Relaxed surfaces of GaLiS2 (P-4m2)

Miller indices refer to the conventional cell with roughly a = 3.7 Å, c = 5.7 Å. A slab's termination, or an adsorbate's site, needn't be the most stable one. Unless it was free, the lattice is the bulk crystal's, which may come from another functional.

A (001) slab (6 Ga, 6 Li and 12 S atoms), relaxed in r2SCAN+rVV10:
24
Lattice="5.2206 0 0 0 5.2206 0 0 0 31.2013" pbc="T T F"
Li 2.61 0 7.514
S 4.018 1.407 8.515
S 1.203 3.813 8.515
Ga 0 0 9.879
Ga 2.61 2.61 9.879
S 1.317 1.293 11.236
S 3.903 3.928 11.236
Li 0 2.61 12.728
Li 2.61 0 12.754
S 3.919 1.308 14.246
S 1.302 3.912 14.246
Ga 0 0 15.601
Ga 2.61 2.61 15.601
S 1.308 1.302 16.955
S 3.912 3.919 16.955
Li 0 2.61 18.448
Li 2.61 0 18.473
S 3.928 1.317 19.965
S 1.293 3.903 19.965
Ga 0 0 21.322
Ga 2.61 2.61 21.322
S 1.407 1.203 22.686
S 3.813 4.018 22.686
Li 0 2.61 23.687

A (112) slab (7 Ga, 7 Li and 14 S atoms), relaxed in r2SCAN+rVV10:
28
Lattice="5.2206 0 0 0 7.7396 0 0 0 25.7231" pbc="T T F"
S 1.441 0.198 6.823
Li 2.548 2.217 7.136
S 1.205 4.213 7.088
Ga 2.285 6.119 7.544
Li 0.113 0.415 8.803
S 3.921 2.34 9.047
Ga 0.003 4.19 9.026
S 3.998 6.138 9.004
Ga 2.622 2.439 10.932
S 1.343 4.339 10.882
S 1.301 0.575 10.958
Li 2.649 6.349 10.973
S 3.944 2.575 12.791
Ga 0.029 0.697 12.862
Li 0.032 4.567 12.862
S 3.944 6.558 12.932
Li 2.649 2.785 14.75
S 1.301 0.818 14.765
S 1.343 4.794 14.841
Ga 2.622 6.694 14.791
S 3.998 2.995 16.719
Ga 0.003 4.943 16.697
S 3.921 6.793 16.676
Li 0.113 0.978 16.92
Ga 2.285 3.014 18.179
S 1.205 4.92 18.635
Li 2.548 6.916 18.587
S 1.441 1.195 18.9

A (100) slab (8 Ga, 8 Li and 16 S atoms), relaxed in r2SCAN+rVV10:
32
Lattice="5.7138 0 0 0 7.383 0 0 0 28.8261" pbc="T T F"
S 1.555 5.659 6.791
Ga 5.574 5.657 8.011
Li 2.864 1.962 8.488
Li 2.729 5.655 8.813
S 4.394 0.052 8.867
S 4.396 3.874 8.862
S 1.373 1.963 10.552
Ga 5.679 0.149 10.734
Ga 5.678 3.777 10.731
S 1.298 5.655 10.711
Li 2.816 1.964 12.491
Li 2.88 5.655 12.535
S 4.364 0.143 12.59
S 4.363 3.784 12.587
Ga 0.017 0.118 14.414
S 1.377 1.964 14.406
Ga 0.017 3.81 14.412
S 1.377 5.656 14.42
S 4.363 0.093 16.239
S 4.364 3.834 16.236
Li 2.88 1.964 16.291
Li 2.816 5.655 16.335
Ga 5.678 0.085 18.095
S 1.298 1.963 18.115
Ga 5.679 3.841 18.092
S 1.373 5.655 18.274
S 4.396 0.182 19.964
Li 2.729 1.963 20.013
S 4.394 3.744 19.959
Li 2.864 5.654 20.338
Ga 5.574 1.965 20.815
S 1.555 1.968 22.035

A (210) slab (14 Ga, 14 Li and 28 S atoms), relaxed in r2SCAN+rVV10:
56
Lattice="8.2545 0 0 0 11.4275 0 0 0 25.6163" pbc="T T F"
S 0.332 6.874 7.04
S 0.828 10.786 7.168
Li 7.573 8.976 7.428
Li 4.45 3.345 7.826
S 1.801 4.08 7.983
Ga 2.225 6.336 8.277
Li 2.857 10.686 8.339
S 4.218 1.158 8.607
Ga 8.119 5.233 8.553
S 4.273 7.049 8.587
Ga 8.193 11.253 9.038
S 6.321 4.116 9.236
Li 2.542 2.529 9.64
S 6.489 9.909 9.553
Ga 4.892 5.645 10.276
S 0.86 6.632 10.261
Ga 4.885 11.413 10.358
S 0.73 1.291 10.518
S 3.125 9.991 10.893
Li 7.203 2.761 11.081
Li 7.575 8.372 11.066
S 3.43 4.151 11.251
S 5.854 6.917 11.902
Ga 1.687 5.417 12.001
S 5.736 1.178 12.095
Ga 1.641 11.265 12.056
Li 4.061 8.448 12.52
S 8.217 4.121 12.774
S 0.037 9.835 12.842
Li 4.193 2.735 13.096
S 2.518 6.892 13.521
Ga 6.614 5.551 13.56
Ga 6.567 11.131 13.615
S 2.4 1.203 13.715
S 4.825 9.865 14.365
Li 0.679 2.659 14.55
Li 1.051 8.475 14.535
S 5.129 4.278 14.723
S 7.524 7.004 15.098
Ga 3.37 5.699 15.258
Ga 3.362 11.358 15.34
S 7.395 0.918 15.355
Li 5.713 8.242 15.977
S 1.766 4.195 16.064
S 1.934 9.83 16.381
Ga 0.062 5.539 16.578
S 3.981 1.335 17.03
S 4.036 6.872 17.01
Ga 0.135 10.947 17.063
Ga 6.03 0.622 17.339
Li 5.398 4.972 17.277
S 6.453 9.794 17.633
Li 3.805 9.059 17.79
Li 0.682 3.262 18.188
S 7.426 5.073 18.449
S 7.923 1.16 18.576

A (113) slab (14 Ga, 14 Li and 28 S atoms), relaxed in r2SCAN+rVV10 with the first 22 atoms held:
56
Lattice="10.0391 0 0 -2.7148 10.0821 0 0 0 24.83" pbc="T T F"
S 7.091 0.558 10.552
S 5.734 5.599 10.552
Ga 7.861 4.82 10.876
Ga 6.504 9.861 10.876
S 0.629 1.521 11.201
S -0.729 6.562 11.201
Li 2.842 0.765 11.646
Li 1.484 5.806 11.646
S 4.376 2.53 12.091
S 3.019 7.571 12.091
Ga 6.504 1.751 12.415
Ga 5.147 6.792 12.415
S 7.953 3.493 12.739
S 6.596 8.534 12.739
Li 0.127 2.737 13.184
Li -1.23 7.779 13.184
S 1.661 4.502 13.629
S 0.304 9.543 13.629
Ga 3.789 3.724 13.954
Ga 2.432 8.765 13.954
S 6.596 0.424 14.278
S 5.238 5.465 14.278
Li -2.319 9.818 7.135
S -0.266 6.839 7.431
S 1.207 1.852 7.451
S 4.81 2.602 7.948
S 3.424 7.597 7.903
Ga 1.742 6.31 8.217
Ga 3.194 1.269 8.312
Li 5.482 6.839 8.599
Li 6.883 1.999 8.727
S 8.427 3.759 8.944
S 7.042 8.653 8.993
Ga -0.871 7.857 9.334
Ga 0.424 2.914 9.358
S 1.992 4.577 9.658
S 0.641 9.588 9.695
Li 2.947 8.801 9.936
Li 4.279 3.79 9.977
Li 7.406 4.599 14.873
Li 6.038 9.666 14.874
S -1.046 6.439 15.136
S 0.309 1.411 15.17
Ga 2.502 0.768 15.472
Ga 1.128 5.694 15.496
S 2.559 7.454 15.84
S 3.849 2.515 15.883
Li 6.092 1.792 16.115
Li 4.789 6.639 16.225
Ga -1.79 8.033 16.531
Ga -0.346 3.046 16.599
S 7.599 3.335 16.913
S 6.173 8.348 16.892
S 1.131 4.503 17.392
S -0.373 9.544 17.385
Li 1.396 8.127 17.7

A (311) slab (18 Ga, 18 Li and 36 S atoms), relaxed in r2SCAN+rVV10 with the first 26 atoms held:
72
Lattice="10.0391 0 0 1.0743 13.5626 0 0 0 24.3536" pbc="T T F"
Li 9.629 5.454 10.461
Li 10.166 12.235 10.461
S 3.839 4.374 10.732
S 4.376 11.156 10.732
Ga 3.252 6.566 11.033
Ga 3.789 13.348 11.033
S 7.416 5.367 11.334
S 7.953 12.149 11.334
Li 6.377 0.897 11.605
Li 6.914 7.679 11.605
S 1.124 6.599 11.876
S 1.661 13.38 11.876
Ga 10.039 2.01 12.177
Ga 10.576 8.791 12.177
S 4.164 0.811 12.478
S 4.701 7.592 12.478
Li 3.662 3.122 12.749
Li 4.199 9.903 12.749
S 7.911 2.042 13.02
S 8.448 8.824 13.02
Ga 7.324 4.234 13.321
Ga 7.861 11.015 13.321
S 1.449 3.035 13.621
S 1.986 9.817 13.621
Li 0.947 5.346 13.892
Li 1.484 12.128 13.892
S 9.212 1.706 7.024
S 2.475 4.562 7.029
Li 9.083 12.945 7.409
S 6.853 12.165 7.815
S 6.975 4.818 8.004
Ga 2.016 6.367 7.975
Ga 0.718 0.527 8.131
S 9.834 6.818 8.13
S 1.175 12.028 8.089
Li 4.941 0.739 8.15
Li 5.858 7.033 8.281
Ga 8.294 2.97 8.655
S 3.495 7.712 9.031
S 2.704 1.018 9.056
Li 2.284 3.421 9.087
Li 2.776 10.307 9.071
Ga 9.217 8.617 9.192
S 7.048 8.894 9.483
S 6.434 1.997 9.608
Ga 6.532 11.24 9.767
Ga 5.957 4.211 9.93
S 10.074 3.162 10.162
S 10.692 9.88 10.245
S 5.248 4.297 14.21
S 5.791 11.052 14.241
Ga 5.304 13.297 14.522
Ga 4.795 6.542 14.557
S 9.295 11.938 14.839
S 8.836 5.204 14.89
Ga 10.187 9.926 15.004
Li 7.416 0.954 15.123
Li 8.313 7.472 15.332
S 3.106 13.073 15.329
S 2.648 6.382 15.384
Ga 1.377 1.608 15.568
S 5.29 0.863 16.046
S 6.144 7.495 15.965
Li 4.419 3.064 16.095
Ga 9.929 3.695 16.082
Li 5.418 9.639 16.202
S 9.254 1.617 16.413
Ga 2.297 8.267 16.399
S 10.06 8.582 16.692
S 1.994 3.341 16.919
Li 2.91 11.921 17.36
S 3.442 9.715 17.48

A (101) slab (10 Ga, 10 Li and 20 S atoms), relaxed in r2SCAN+rVV10 with the first 16 atoms held:
40
Lattice="6.8025 0 0 0 7.383 0 0 0 29.5634" pbc="T T F"
Ga 0.793 0 12.416
Li 4.194 1.846 12.416
Ga 0.793 3.692 12.416
Li 4.194 5.537 12.416
S 5.457 0 13.231
S 1.93 1.846 13.15
S 5.457 3.692 13.231
S 1.93 5.537 13.15
Ga 5.592 0 15.516
Li 2.191 1.846 15.516
Ga 5.592 3.692 15.516
Li 2.191 5.537 15.516
S 3.453 0 16.332
S 6.729 1.846 16.251
S 3.453 3.692 16.332
S 6.729 5.537 16.251
S 1.355 0 7.234
Li 6.726 1.585 8.651
Li 6.726 5.798 8.651
Ga 2.517 0 9.079
S 4.005 1.782 9.694
Ga 2.888 3.692 9.696
S 4.005 5.601 9.694
S 0.688 3.692 10.051
S 0.555 0 10.276
Ga 3.582 0 18.586
Li 0.138 1.882 18.641
Ga 3.562 3.692 18.632
Li 0.138 5.501 18.641
S 1.419 0 19.39
S 4.676 1.827 19.412
S 1.436 3.692 19.402
S 4.676 5.556 19.412
Ga 2.002 0 21.555
Ga 1.298 3.692 21.718
Li 4.662 2.113 21.81
Li 4.662 5.27 21.81
S 2.437 1.849 22.637
S 6.099 3.692 22.571
S 2.437 5.534 22.637

A (111) slab (14 Ga, 14 Li and 28 S atoms), relaxed in r2SCAN+rVV10 with the first 26 atoms held:
56
Lattice="6.8025 0 0 2.796 9.6419 0 0 0 30.6799" pbc="T T F"
Ga 2.796 3.989 11.779
Ga 7.595 8.809 11.779
S 7.46 4.513 12.403
S 5.457 9.334 12.403
Li 6.197 2.575 12.966
Li 4.194 7.396 12.966
S 3.933 3.048 13.528
S 8.732 7.869 13.528
Ga 2.796 1.162 14.153
Ga 7.595 5.983 14.153
S 0.657 1.686 14.777
S 5.457 6.507 14.777
Li 4.194 4.569 15.34
Li 8.993 9.39 15.34
S 3.933 0.221 15.902
S 1.93 5.042 15.902
Ga 7.595 3.156 16.527
Ga 5.592 7.977 16.527
S 5.457 3.681 17.152
S 3.453 8.502 17.152
Li 4.194 1.743 17.714
Li 2.191 6.564 17.714
S 1.93 2.215 18.277
S 6.729 7.036 18.277
Ga 0.793 0.329 18.901
Ga 5.592 5.15 18.901
S 2.31 5.752 7.363
S 4.769 0.671 7.536
Li 6.321 8.204 7.843
Li 1.355 3.792 8.124
S 5.889 4.051 8.552
S 4.142 8.533 8.871
Ga 8.834 9.233 8.969
Ga 4.699 2.352 9.127
Ga 3.197 6.404 9.167
S 2.588 2.638 9.947
S 7.625 7.473 9.951
Li 6.275 5.314 10.442
Li 1.57 0.599 10.557
S 5.928 1.019 10.936
S 4.015 5.801 11.189
S 3.496 5.647 19.483
S 5.411 0.813 19.555
Li 2.154 3.701 20.035
Li 6.965 8.448 20.178
S 4.739 9.311 20.725
S 6.672 4.23 20.766
Ga 5.502 2.304 21.325
S 8.307 7.139 21.748
Ga 3.345 5.646 21.763
S 3.487 3.287 22.112
Ga 3.133 8.645 22.248
Li 1.851 1.583 22.3
Li 6.446 5.994 22.541
S 6.432 1.06 23.064
S 4.407 6.928 23.274

A (212) slab (8 Ga, 8 Li and 16 S atoms), relaxed in r2SCAN+rVV10 with the first 12 atoms held:
32
Lattice="6.8025 0 0 -2.0033 8.0077 0 0 0 24.7805" pbc="T T F"
S 3.933 0.984 10.566
Ga 0.793 7.005 10.603
Li 4.194 5.304 11.318
S -1.346 7.321 11.356
Ga 0.793 3.602 12.033
S 1.93 5.588 11.996
Li 4.194 1.9 12.748
S 5.457 3.918 12.785
S 1.93 2.185 13.425
Ga 0.793 0.198 13.462
S 5.457 0.514 14.214
Li 2.191 6.504 14.177
S 2.07 2.191 7.053
Li -0.363 7.901 7.195
S 4.09 7.694 7.507
Li 0.237 3.673 7.9
Ga 3.091 5.984 8.275
S 0.824 6.095 8.493
Ga 2.769 2.441 9.098
S 4.198 4.269 9.173
Li 6.179 0.702 9.653
S 0.646 2.707 10.044
Ga 5.49 4.639 14.882
S -0.313 6.824 15.096
Li 2.036 3.032 15.689
S 3.415 5.157 15.719
Ga 4.241 7.213 15.971
S -0.147 3.655 16.535
Ga 5.347 1.941 17.03
S 3.244 1.914 17.357
Li 0.048 7.979 17.377
S 6.476 0.185 17.928
